Relaxed structures from a DFT study of a free-standing (110) film of 8 cation layers cut from polar orthorhombic (Pca21) ZrO2; polar axis c, at +1.5% biaxial strain, bare

They can include metastable forms, forms that only their symmetry keeps from distorting, and reference structures, such as a clean host or a free molecule. Many lattices were held, and may come from another functional. Learned potentials proposed many of the starting structures, and made any amorphous part.

A bulk crystal (ZrO2), relaxed in r2SCAN+rVV10 with the lattice of the film's plane held:
{"group": "P2_1", "cell": {"a": 5.07, "b": 5.161, "c": 5.296, "beta": 91.39}, "sites": [["O", "2a", 0.0647, 0.6009, 0.1357], ["O", "2a", 0.0655, 0.1034, 0.3639], ["O", "2a", 0.4648, 0.9994, 0.727], ["O", "2a", 0.4652, 0.4981, 0.7721], ["Zr", "2a", 0.2641, 0.7469, 0.4695], ["Zr", "2a", 0.2682, 0.2494, 0.0305]]}

A film (32 O and 16 Zr atoms), relaxed in r2SCAN+rVV10:
48
Lattice="5.1609 0 0 0 7.4194 0 0 0 27" pbc="T T F"
O 2.953 0.894 7.026
O 0.087 5.348 7.012
O 2.545 5.48 7.225
O 0.434 1.816 7.54
Zr 1.279 3.75 7.456
Zr 1.394 7.175 7.484
O 3.11 3.337 8.318
Zr 3.864 1.478 8.75
Zr 3.896 5.358 8.741
O 0.001 7.073 9.069
O 0.504 4.128 9.213
O 2.573 7.16 9.218
O 0.014 1.808 10.565
O 3.133 4.77 10.595
O 2.578 1.945 10.723
Zr 1.268 0.088 10.892
Zr 1.325 3.622 11.046
O 0.564 5.652 11.44
O 3.147 7.189 11.931
Zr 3.885 1.769 12.378
Zr 3.872 5.364 12.493
O 0.008 3.468 12.682
O 0.543 0.65 12.787
O 2.598 3.625 12.81
O 3.122 1.228 14.211
O 0.016 5.674 14.189
O 2.588 5.83 14.316
Zr 1.29 3.934 14.504
Zr 1.304 0.108 14.621
O 0.563 2.109 15.065
O 3.143 3.646 15.557
Zr 3.903 5.679 15.952
Zr 3.847 1.792 16.105
O 5.157 7.353 16.276
O 2.593 0.07 16.434
O 0.55 4.528 16.403
O 5.149 2.14 17.78
O 3.081 5.167 17.785
O 2.578 2.224 17.929
Zr 1.28 0.4 18.249
Zr 1.312 3.941 18.255
O 0.524 5.96 18.678
O 3.014 0.061 19.456
Zr 3.969 2.123 19.514
Zr 3.855 5.545 19.542
O 5.122 3.817 19.773
O 0.37 0.986 19.971
O 2.664 3.948 19.988
